Relaxed structures from a DFT study of an O vacancy near the interface of nitrided SiO2 on Si(001)

They can include metastable forms and reference structures, such as a clean host or a free molecule. Learned potentials proposed many of the starting structures, and made any amorphous part.

A reaction's end (H7N9O78Si169), relaxed in r2SCAN:
263
Lattice="12.1738 0 0 0 12.1738 0 0.1774 0.0424 29.7856" pbc="T T T"
O 0.735 5.747 0.134
O 4.832 9.82 0.154
O 7.188 2.58 0.313
Si 10.68 11.7 0.347
Si 1.593 0.273 0.367
Si 4.021 5.359 0.546
Si 8.74 3.027 0.564
O 1.289 3.384 0.622
Si 10.748 7.851 0.579
Si 6.33 10.325 0.611
Si 5.761 1.885 0.667
Si 8.467 6.968 0.707
Si 3.379 9.243 0.68
Si 0.058 6.321 1.557
Si 9.771 1.241 1.741
Si 1.398 2.196 1.745
Si 10.93 9.846 1.804
Si 4.835 3.641 1.901
Si 8.593 4.948 1.884
Si 3.733 7.271 1.862
Si 7.326 8.611 1.897
Si 2.396 10.902 1.944
Si 6.089 0.007 1.998
Si 11.627 1.834 3.099
Si 10.541 5.428 3.091
Si 1.822 6.744 3.122
Si 8.007 0.6 3.22
Si 6.719 4.309 3.196
Si 5.532 7.9 3.238
Si 9.146 9.265 3.237
Si 0.579 10.286 3.242
Si 3.06 2.96 3.253
Si 4.217 11.619 3.286
Si 9.843 7.317 4.447
Si 12.199 0.017 4.526
Si 7.364 2.464 4.534
Si 11.042 3.641 4.525
Si 2.416 4.876 4.489
Si 6.13 6.094 4.6
Si 1.242 8.497 4.588
Si 4.885 9.748 4.566
Si 3.686 1.229 4.681
Si 8.568 11.011 4.657
Si 5.558 1.854 5.947
Si 9.193 3.075 5.892
Si 0.648 4.275 5.917
Si 4.256 5.484 5.887
Si 8.011 6.718 5.869
Si 11.589 7.914 5.921
Si 3.076 9.13 5.931
Si 6.711 10.373 5.938
Si 1.825 0.616 5.954
Si 10.419 11.607 5.957
Si 6.134 0.021 7.307
Si 9.798 1.266 7.287
Si 1.254 2.468 7.296
Si 4.907 3.687 7.28
Si 8.592 4.908 7.265
Si 12.211 6.102 7.284
Si 3.684 7.302 7.283
Si 7.365 8.533 7.257
Si 11.013 9.753 7.288
Si 2.465 10.957 7.29
Si 7.977 0.633 8.64
Si 6.744 4.318 8.626
Si 5.53 7.921 8.624
Si 9.175 9.156 8.639
Si 4.295 11.586 8.644
Si 11.611 1.873 8.661
Si 3.086 3.075 8.653
Si 10.398 5.52 8.653
Si 1.862 6.714 8.657
Si 0.662 10.343 8.663
Si 0.058 0.02 9.987
Si 3.685 1.241 9.996
Si 7.368 2.477 9.967
Si 11.026 3.712 10.011
Si 2.504 4.912 10.033
Si 6.148 6.133 10.027
Si 9.784 7.346 10.025
Si 1.258 8.526 10.044
Si 4.901 9.747 9.994
Si 8.575 10.979 10.003
Si 5.532 1.869 11.305
Si 9.19 3.109 11.331
Si 6.73 10.363 11.339
Si 10.419 11.583 11.344
Si 1.871 0.618 11.369
Si 0.678 4.302 11.387
Si 4.325 5.56 11.412
Si 7.969 6.739 11.406
Si 11.595 7.951 11.413
Si 3.085 9.145 11.4
Si 6.088 0.029 12.647
Si 9.84 1.277 12.632
Si 1.314 2.46 12.717
Si 4.995 3.697 12.684
Si 8.592 4.895 12.752
Si 12.219 6.116 12.761
Si 3.716 7.383 12.837
Si 7.345 8.577 12.756
Si 10.996 9.798 12.776
Si 2.429 10.961 12.761
Si 7.964 0.685 13.872
Si 11.653 1.837 14.048
Si 3.195 3.075 14.015
Si 6.777 4.282 14.122
Si 10.419 5.449 14.135
Si 1.829 6.762 14.15
Si 9.158 9.21 14.121
Si 4.277 11.583 14.055
Si 5.573 8.014 14.21
Si 0.615 10.385 14.205
Si 8.537 11.166 15.337
Si 3.765 1.26 15.392
Si 7.418 2.393 15.373
Si 2.538 4.867 15.356
Si 9.793 7.317 15.399
Si 12.196 0.082 15.548
Si 11.055 3.599 15.489
Si 6.176 6.085 15.508
Si 1.188 8.555 15.605
Si 4.976 9.92 15.578
Si 5.76 1.328 16.644
Si 10.126 0.048 16.721
Si 9.378 2.459 16.681
Si 0.895 3.909 16.7
Si 4.179 5.849 16.721
Si 6.634 11.276 16.737
Si 1.876 0.958 16.755
Si 7.934 7.014 16.755
Si 3.196 8.922 16.814
Si 11.383 8.13 16.896
H 10.803 9.502 16.93
O 3.71 7.384 17.035
O 7.281 8.544 17.036
O 1.4 2.449 17.293
O 0.751 4.968 17.933
H 5.575 1.902 18.003
O 2.349 12.194 18.022
O 9.045 3.288 18.105
O 4.25 5.184 18.214
N 9.983 11.41 18.288
O 0.434 10.526 18.408
N 7.214 10.858 18.407
Si 7.064 9.155 18.542
N 3.021 9.52 18.457
Si 1.979 10.836 18.836
O 5.585 8.768 19.03
Si 8.418 6.744 19.058
Si 8.499 11.746 19.142
O 8.189 1.169 19.244
Si 11.225 10.652 19.245
Si 11.206 7.541 19.253
O 8.155 8.341 19.442
Si 8.403 2.758 19.505
Si 0.856 5.287 19.513
O 7.166 5.913 19.637
Si 4.088 8.76 19.612
Si 3.823 5.612 19.725
N 9.969 6.275 19.684
O 0.446 6.855 19.722
O 6.925 3.341 19.874
O 3.733 7.214 19.936
O 2.348 5.018 20.065
N 10.97 9.092 20.072
O 11.898 4.391 20.241
O 2.004 11.071 20.435
O 11.397 11.779 20.423
Si 6.549 4.758 20.572
Si 10.388 4.85 20.672
O 4.948 4.938 20.678
O 8.804 11.361 20.698
N 9.424 3.35 20.783
O 4.06 9.615 20.992
Si 10.172 11.817 21.49
Si 2.95 10.592 21.657
Si 10.727 9.091 21.806
O 7.3 4.946 21.998
O 10.078 1.06 22.207
O 10.527 5.329 22.236
O 9.422 8.247 22.25
O 3.571 11.937 22.293
Si 9.47 2.564 22.388
O 10.498 10.576 22.453
O 12.034 8.526 22.58
O 2.174 9.752 22.787
H 0.708 0.891 23.036
O 5.921 0.594 23.072
O 8.015 2.276 23.146
Si 10.852 4.227 23.409
O 5.359 5.561 23.448
Si 6.963 5.647 23.415
O 7.404 7.205 23.516
Si 4.394 0.312 23.554
O 0.302 4.117 23.59
Si 0.955 9.114 23.617
H 0.989 1.062 23.703
Si 8.724 8.143 23.718
Si 7.059 1.273 24.02
O 2.794 5.158 23.969
O 3.873 1.731 24.172
O 8.39 9.62 24.328
O 1.427 7.877 24.544
O 7.926 0.061 24.604
O 7.64 4.791 24.616
Si 4.269 5.404 24.605
H 9.629 7.456 24.633
O 0.38 10.245 24.607
Si 1.459 4.516 24.652
O 4.276 11.356 24.716
O 10.258 4.745 24.824
O 10.289 11.424 25.106
Si 8.733 10.97 25.172
O 6.206 1.983 25.254
Si 4.631 2.446 25.444
O 4.608 4.067 25.459
O 4.424 6.757 25.49
O 1.845 3.234 25.551
Si 8.875 4.55 25.641
O 0.937 5.586 25.724
Si 11.66 10.893 25.767
Si 0.863 7.168 25.887
O 5.385 9.326 25.903
Si 4.382 10.597 26.126
O 11.478 7.446 26.178
O 8.904 3.061 26.281
Si 5.244 7.789 26.446
O 0.343 12.041 26.508
O 2.987 9.924 26.649
O 8.359 10.728 26.723
O 8.776 5.613 26.835
O 6.718 7.236 26.75
N 3.766 2.029 26.905
O 11.246 9.863 26.935
Si 2.272 2.909 27.077
O 1.711 7.67 27.163
O 9.188 8.164 27.222
O 4.819 11.701 27.25
Si 10.789 8.373 27.302
O 10.764 1.476 27.462
Si 8.141 6.954 27.454
Si 9.341 2.219 27.606
Si 2.854 8.664 27.681
Si 12.214 0.839 27.772
H 7.232 1.286 27.837
O 1.133 2.01 27.753
O 4.293 7.898 27.758
N 8.199 0.994 27.905
Si 4.189 0.811 28.043
O 2.311 4.243 28.026
Si 8.424 11.497 28.144
O 9.508 3.282 28.837
O 11.319 8.024 28.776
O 9.846 11.29 28.915
O 2.921 0.389 28.964
O 5.331 1.434 29.01
O 7.923 6.756 29.031
O 7.275 10.785 29.028
H 5.115 5.601 29.178
O 2.534 9.138 29.183
N 0.183 0.101 29.353
Si 2.079 4.683 29.591

A reaction's end (H7N9O78Si169), relaxed in r2SCAN:
263
Lattice="12.1738 0 0 0 12.1738 0 0.1774 0.0424 29.7856" pbc="T T T"
O 0.767 5.764 0.115
O 4.872 9.826 0.174
O 7.219 2.62 0.318
Si 10.716 11.703 0.319
Si 1.631 0.299 0.366
Si 8.777 3.045 0.573
Si 4.044 5.378 0.559
Si 10.783 7.882 0.602
Si 6.377 10.336 0.608
Si 5.786 1.931 0.662
O 1.287 3.411 0.655
Si 8.527 6.955 0.717
Si 3.443 9.271 0.789
Si 0.099 6.337 1.544
Si 9.799 1.24 1.725
Si 1.418 2.207 1.758
Si 10.961 9.873 1.816
Si 4.864 3.666 1.918
Si 8.635 4.951 1.912
Si 3.781 7.272 1.907
Si 7.362 8.608 1.883
Si 6.117 0.032 1.975
Si 2.441 10.956 1.982
Si 11.647 1.832 3.1
Si 10.587 5.439 3.096
Si 1.849 6.747 3.129
Si 8.032 0.609 3.209
Si 6.751 4.32 3.211
Si 9.172 9.272 3.235
Si 3.086 2.969 3.26
Si 5.585 7.905 3.256
Si 0.612 10.307 3.25
Si 4.266 11.652 3.302
Si 9.87 7.324 4.446
Si 0.043 0.025 4.536
Si 7.389 2.466 4.535
Si 11.067 3.643 4.524
Si 2.436 4.88 4.496
Si 6.165 6.098 4.618
Si 1.263 8.505 4.586
Si 4.914 9.759 4.566
Si 3.716 1.248 4.696
Si 8.581 11.017 4.651
Si 9.216 3.078 5.891
Si 0.669 4.273 5.92
Si 4.278 5.487 5.888
Si 8.043 6.721 5.876
Si 11.611 7.92 5.92
Si 3.099 9.134 5.924
Si 6.732 10.378 5.942
Si 1.847 0.62 5.955
Si 5.586 1.863 5.957
Si 10.431 11.609 5.956
Si 6.148 0.022 7.31
Si 9.809 1.265 7.285
Si 1.269 2.466 7.298
Si 4.925 3.692 7.283
Si 8.611 4.906 7.267
Si 0.051 6.101 7.279
Si 3.698 7.304 7.278
Si 7.382 8.533 7.258
Si 11.025 9.753 7.286
Si 2.48 10.956 7.285
Si 7.989 0.63 8.64
Si 3.099 3.072 8.65
Si 6.759 4.318 8.626
Si 1.874 6.711 8.648
Si 5.543 7.916 8.618
Si 9.188 9.153 8.638
Si 4.306 11.581 8.641
Si 11.622 1.868 8.657
Si 10.414 5.517 8.652
Si 0.675 10.34 8.656
Si 0.064 0.013 9.979
Si 3.689 1.233 9.989
Si 7.371 2.471 9.963
Si 11.033 3.705 10.005
Si 2.509 4.906 10.024
Si 6.153 6.128 10.024
Si 9.79 7.338 10.021
Si 1.263 8.518 10.035
Si 4.904 9.736 9.987
Si 8.58 10.971 10
Si 5.531 1.861 11.297
Si 9.194 3.1 11.323
Si 6.731 10.348 11.331
Si 10.425 11.572 11.334
Si 1.874 0.607 11.361
Si 0.683 4.292 11.378
Si 4.325 5.55 11.405
Si 7.974 6.729 11.398
Si 11.602 7.941 11.405
Si 3.087 9.132 11.393
Si 9.84 1.264 12.618
Si 6.078 12.187 12.628
Si 1.314 2.448 12.707
Si 4.984 3.685 12.677
Si 8.587 4.882 12.742
Si 12.219 6.102 12.75
Si 7.34 8.559 12.749
Si 2.421 10.945 12.749
Si 3.71 7.366 12.832
Si 10.994 9.784 12.765
Si 7.956 0.662 13.841
Si 11.653 1.821 14.033
Si 3.186 3.063 14.014
Si 4.266 11.568 14.037
Si 6.766 4.268 14.107
Si 10.417 5.433 14.117
Si 1.822 6.744 14.146
Si 9.155 9.19 14.105
Si 5.567 7.987 14.203
Si 0.607 10.367 14.198
Si 7.4 2.367 15.333
Si 8.519 11.144 15.308
Si 3.747 1.238 15.381
Si 2.523 4.851 15.362
Si 9.784 7.294 15.382
Si 12.184 0.065 15.536
Si 11.052 3.583 15.468
Si 6.162 6.056 15.509
Si 1.165 8.532 15.599
Si 4.955 9.896 15.552
Si 5.748 1.303 16.614
Si 9.362 2.437 16.624
Si 10.102 0.03 16.688
Si 0.877 3.889 16.704
Si 4.162 5.831 16.731
Si 7.93 6.986 16.739
Si 6.608 11.246 16.698
Si 1.858 0.937 16.752
Si 3.174 8.903 16.792
Si 11.36 8.088 16.898
H 10.766 9.453 16.943
O 3.699 7.371 17.022
O 7.261 8.511 17.014
O 1.385 2.428 17.288
O 0.719 4.931 17.95
H 5.569 1.875 17.974
O 9.001 3.278 18.034
O 2.318 12.175 18.027
O 4.208 5.184 18.233
N 9.94 11.391 18.252
N 2.989 9.503 18.431
O 0.383 10.52 18.36
N 7.172 10.829 18.365
Si 7.035 9.126 18.515
Si 1.927 10.803 18.808
Si 8.393 6.724 19.048
O 5.557 8.738 19.005
Si 8.447 11.725 19.092
O 8.118 1.151 19.176
Si 11.182 10.639 19.213
Si 11.164 7.497 19.264
Si 8.322 2.746 19.406
O 8.136 8.327 19.42
Si 0.81 5.244 19.533
O 7.089 5.935 19.575
Si 4.062 8.762 19.593
Si 3.779 5.618 19.744
N 9.92 6.228 19.72
O 0.395 6.808 19.747
O 6.854 3.36 19.77
O 3.687 7.223 19.948
N 10.956 9.075 20.049
O 2.309 5.005 20.085
O 11.846 4.334 20.246
O 1.898 10.981 20.413
O 11.327 11.777 20.39
Si 6.511 4.765 20.516
O 8.738 11.331 20.645
N 9.317 3.29 20.721
Si 10.329 4.764 20.692
O 4.917 4.953 20.695
O 4.053 9.672 20.942
Si 10.094 11.802 21.448
Si 2.862 10.535 21.63
Si 10.714 9.091 21.777
O 7.353 4.94 21.899
O 9.91 1.041 22.163
Si 9.032 2.413 22.228
O 9.417 8.234 22.206
O 10.472 5.163 22.271
O 3.29 11.915 22.344
O 10.451 10.573 22.417
O 11.989 8.518 22.597
O 7.519 1.974 22.689
O 2.183 9.573 22.722
O 5.697 0.204 23.137
H 11.489 2.965 23.232
H 9.443 3.191 23.364
Si 7.124 5.588 23.364
Si 11.229 4.383 23.494
O 5.531 5.567 23.46
Si 4.151 0.233 23.601
O 7.571 7.125 23.586
Si 0.928 9.115 23.609
O 0.55 4.967 23.658
Si 8.834 8.133 23.722
Si 6.864 1.048 23.867
O 3.029 5.293 23.989
O 3.814 1.748 24.112
O 8.438 9.588 24.339
O 7.814 4.641 24.477
O 0.415 10.376 24.471
O 7.943 12.199 24.46
Si 4.484 5.434 24.645
H 9.841 7.524 24.588
O 1.34 7.958 24.653
Si 1.702 4.804 24.753
O 3.936 11.371 24.823
O 10.426 4.694 24.874
O 6.158 1.852 25.128
Si 8.752 10.977 25.128
O 10.298 11.461 25.074
Si 4.632 2.425 25.375
O 4.749 4.043 25.438
O 1.879 3.372 25.498
O 4.6 6.764 25.548
Si 8.986 4.522 25.593
Si 11.68 10.905 25.687
O 5.302 9.401 25.948
O 1.409 5.748 26.013
Si 0.902 7.25 26.038
Si 4.306 10.669 26.214
O 8.961 3.068 26.299
O 11.488 7.241 26.313
Si 5.247 7.872 26.529
O 0.343 12.007 26.508
O 8.722 5.659 26.695
O 11.291 9.757 26.744
O 8.365 10.781 26.683
N 3.763 2.045 26.841
O 6.722 7.394 26.913
O 2.954 10.072 26.873
Si 2.282 2.941 27.021
O 9.209 8.175 27.215
O 1.578 7.934 27.315
Si 10.809 8.335 27.295
O 4.883 11.787 27.255
O 10.782 1.462 27.476
Si 8.17 6.963 27.454
O 1.133 2.023 27.648
Si 9.375 2.227 27.623
Si 12.239 0.834 27.749
O 4.221 7.934 27.789
Si 2.824 8.772 27.828
N 8.229 1.01 27.939
H 7.26 1.301 27.892
Si 4.213 0.89 28.03
O 2.365 4.199 28.062
Si 8.462 11.507 28.127
O 9.55 3.3 28.847
O 11.311 8.148 28.804
O 9.904 11.277 28.867
O 2.953 0.462 28.961
O 5.342 1.547 28.988
O 8.063 6.657 29.025
O 7.328 10.777 29.021
H 5.14 5.621 29.192
N 0.228 0.117 29.34
O 2.54 9.16 29.352
Si 2.107 4.683 29.603

A reaction's end (H5N9O78Si169), relaxed in r2SCAN:
261
Lattice="12.1738 0 0 0 12.1738 0 0.1774 0.0424 29.7856" pbc="T T T"
O 0.739 5.747 0.132
O 4.836 9.818 0.153
O 7.192 2.578 0.312
Si 10.684 11.697 0.346
Si 1.597 0.272 0.367
Si 4.025 5.357 0.546
Si 8.744 3.025 0.564
O 1.29 3.384 0.623
Si 10.751 7.85 0.579
Si 6.334 10.323 0.61
Si 5.765 1.882 0.667
Si 8.471 6.966 0.707
Si 3.382 9.241 0.679
Si 0.061 6.32 1.555
Si 9.775 1.238 1.739
Si 1.401 2.195 1.744
Si 10.933 9.845 1.804
Si 4.838 3.639 1.9
Si 8.597 4.946 1.884
Si 3.737 7.27 1.861
Si 7.33 8.609 1.896
Si 2.4 10.901 1.943
Si 6.092 0.005 1.998
Si 11.63 1.832 3.098
Si 10.545 5.427 3.089
Si 1.825 6.742 3.12
Si 8.01 0.598 3.219
Si 6.722 4.307 3.195
Si 5.536 7.898 3.237
Si 9.149 9.263 3.236
Si 0.583 10.284 3.241
Si 3.063 2.958 3.252
Si 4.221 11.617 3.285
Si 9.846 7.316 4.446
Si 0.029 0.015 4.524
Si 7.367 2.462 4.533
Si 11.045 3.639 4.523
Si 2.419 4.874 4.488
Si 6.134 6.092 4.599
Si 1.245 8.495 4.587
Si 4.888 9.746 4.565
Si 3.689 1.228 4.679
Si 8.571 11.01 4.656
Si 5.561 1.852 5.946
Si 9.197 3.073 5.891
Si 0.651 4.273 5.916
Si 4.259 5.483 5.886
Si 8.014 6.716 5.868
Si 11.593 7.912 5.92
Si 3.079 9.128 5.93
Si 6.714 10.372 5.937
Si 1.828 0.614 5.953
Si 10.422 11.605 5.956
Si 6.137 0.02 7.306
Si 9.801 1.264 7.285
Si 1.258 2.466 7.295
Si 4.91 3.686 7.278
Si 8.595 4.906 7.264
Si 12.215 6.1 7.282
Si 3.687 7.301 7.282
Si 7.369 8.531 7.256
Si 11.017 9.751 7.287
Si 2.469 10.956 7.289
Si 7.981 0.632 8.638
Si 6.747 4.316 8.625
Si 5.534 7.92 8.622
Si 9.178 9.154 8.637
Si 4.298 11.585 8.643
Si 11.614 1.871 8.659
Si 3.089 3.074 8.651
Si 10.402 5.519 8.652
Si 1.865 6.713 8.655
Si 0.665 10.342 8.661
Si 0.061 0.019 9.985
Si 3.688 1.239 9.994
Si 7.371 2.475 9.965
Si 11.03 3.711 10.009
Si 2.507 4.91 10.031
Si 6.151 6.131 10.025
Si 9.787 7.344 10.024
Si 1.261 8.524 10.043
Si 4.904 9.745 9.992
Si 8.578 10.977 10.001
Si 5.535 1.867 11.303
Si 9.194 3.107 11.329
Si 6.733 10.361 11.337
Si 10.422 11.581 11.342
Si 1.874 0.616 11.367
Si 0.681 4.301 11.385
Si 4.328 5.559 11.411
Si 7.973 6.737 11.404
Si 11.599 7.949 11.411
Si 3.088 9.143 11.398
Si 6.092 0.028 12.645
Si 9.843 1.275 12.629
Si 1.317 2.458 12.715
Si 4.998 3.695 12.682
Si 8.595 4.893 12.75
Si 12.222 6.114 12.759
Si 3.719 7.381 12.836
Si 7.348 8.575 12.754
Si 10.999 9.796 12.774
Si 2.433 10.959 12.759
Si 7.968 0.683 13.87
Si 11.656 1.835 14.046
Si 3.199 3.073 14.012
Si 6.78 4.28 14.121
Si 10.423 5.447 14.132
Si 1.833 6.76 14.148
Si 9.161 9.208 14.118
Si 4.28 11.581 14.053
Si 5.577 8.012 14.208
Si 0.619 10.383 14.203
Si 8.54 11.164 15.335
Si 3.768 1.257 15.389
Si 7.421 2.392 15.371
Si 2.542 4.865 15.354
Si 9.796 7.315 15.396
Si 12.199 0.08 15.546
Si 11.059 3.597 15.486
Si 6.18 6.084 15.505
Si 1.192 8.553 15.603
Si 4.98 9.918 15.576
Si 5.763 1.326 16.641
Si 10.13 0.046 16.719
Si 9.382 2.457 16.679
Si 0.899 3.906 16.698
Si 4.183 5.847 16.719
Si 6.638 11.274 16.735
Si 1.879 0.956 16.752
Si 7.939 7.012 16.753
Si 3.199 8.919 16.811
Si 11.386 8.128 16.893
H 10.806 9.501 16.926
O 3.713 7.382 17.032
O 7.287 8.543 17.034
O 1.403 2.446 17.29
O 0.755 4.966 17.93
H 5.578 1.9 18
O 2.352 12.191 18.019
O 9.05 3.287 18.102
O 4.255 5.183 18.212
N 9.987 11.407 18.285
O 0.437 10.522 18.404
N 7.218 10.857 18.405
Si 7.069 9.153 18.539
N 3.026 9.518 18.454
Si 1.981 10.833 18.832
O 5.59 8.766 19.026
Si 8.422 6.742 19.056
Si 8.503 11.745 19.14
O 8.193 1.169 19.238
Si 11.228 10.649 19.242
Si 11.209 7.54 19.251
O 8.16 8.339 19.44
Si 8.407 2.757 19.501
Si 0.861 5.286 19.51
O 7.171 5.912 19.637
Si 4.093 8.76 19.609
Si 3.828 5.612 19.724
N 9.973 6.273 19.683
O 0.45 6.853 19.718
O 6.929 3.34 19.871
O 3.738 7.214 19.935
O 2.352 5.018 20.063
N 10.974 9.09 20.07
O 11.903 4.389 20.239
O 2.006 11.066 20.431
O 11.403 11.777 20.42
Si 6.553 4.756 20.57
Si 10.393 4.847 20.67
O 4.952 4.938 20.677
O 8.81 11.366 20.696
N 9.428 3.348 20.78
O 4.067 9.618 20.988
Si 10.18 11.818 21.488
Si 2.951 10.589 21.653
Si 10.728 9.09 21.804
O 7.304 4.943 21.997
O 10.091 1.06 22.209
O 10.533 5.325 22.235
O 9.423 8.246 22.246
O 3.559 11.937 22.298
Si 9.473 2.561 22.385
O 10.502 10.575 22.45
O 12.033 8.524 22.581
O 2.177 9.742 22.78
O 5.919 0.589 23.067
O 8.017 2.268 23.138
Si 10.855 4.223 23.408
O 5.362 5.559 23.447
Si 6.967 5.644 23.414
O 7.409 7.202 23.516
Si 4.393 0.308 23.555
O 0.305 4.104 23.59
Si 0.956 9.115 23.615
Si 8.728 8.141 23.716
Si 7.059 1.267 24.014
O 2.797 5.153 23.966
O 3.873 1.726 24.173
O 8.395 9.616 24.329
O 1.423 7.882 24.548
O 7.926 0.056 24.598
Si 1.462 4.51 24.65
O 7.643 4.787 24.615
Si 4.271 5.4 24.603
H 9.637 7.454 24.629
O 0.386 10.258 24.595
O 4.28 11.35 24.715
O 10.262 4.744 24.823
O 10.291 11.424 25.104
O 6.208 1.978 25.248
Si 8.735 10.968 25.17
Si 4.634 2.442 25.443
O 4.612 4.063 25.456
O 4.425 6.752 25.489
O 1.851 3.232 25.552
Si 8.879 4.548 25.64
O 0.94 5.584 25.718
Si 11.664 10.894 25.762
Si 0.863 7.165 25.888
O 5.388 9.321 25.903
Si 4.384 10.592 26.126
O 11.478 7.435 26.182
O 8.909 3.058 26.28
Si 5.246 7.784 26.446
O 0.345 12.039 26.508
O 2.989 9.919 26.649
O 8.362 10.728 26.721
O 8.779 5.611 26.833
O 6.72 7.23 26.75
N 3.772 2.027 26.905
O 11.253 9.856 26.925
Si 2.277 2.907 27.077
O 1.712 7.665 27.164
O 9.189 8.162 27.221
O 4.821 11.697 27.249
Si 10.79 8.37 27.3
O 10.769 1.476 27.464
Si 8.144 6.951 27.453
Si 9.345 2.218 27.606
Si 2.856 8.659 27.681
Si 12.219 0.837 27.772
H 7.237 1.284 27.836
O 1.138 2.007 27.754
O 4.294 7.892 27.758
N 8.204 0.993 27.905
Si 4.193 0.808 28.043
O 2.315 4.241 28.027
Si 8.429 11.496 28.143
O 9.511 3.282 28.836
O 11.321 8.029 28.775
O 9.852 11.286 28.912
O 2.926 0.386 28.964
O 5.336 1.429 29.01
O 7.926 6.753 29.03
O 7.28 10.784 29.028
H 5.119 5.598 29.177
O 2.538 9.134 29.183
N 0.187 0.098 29.352
Si 2.083 4.682 29.591
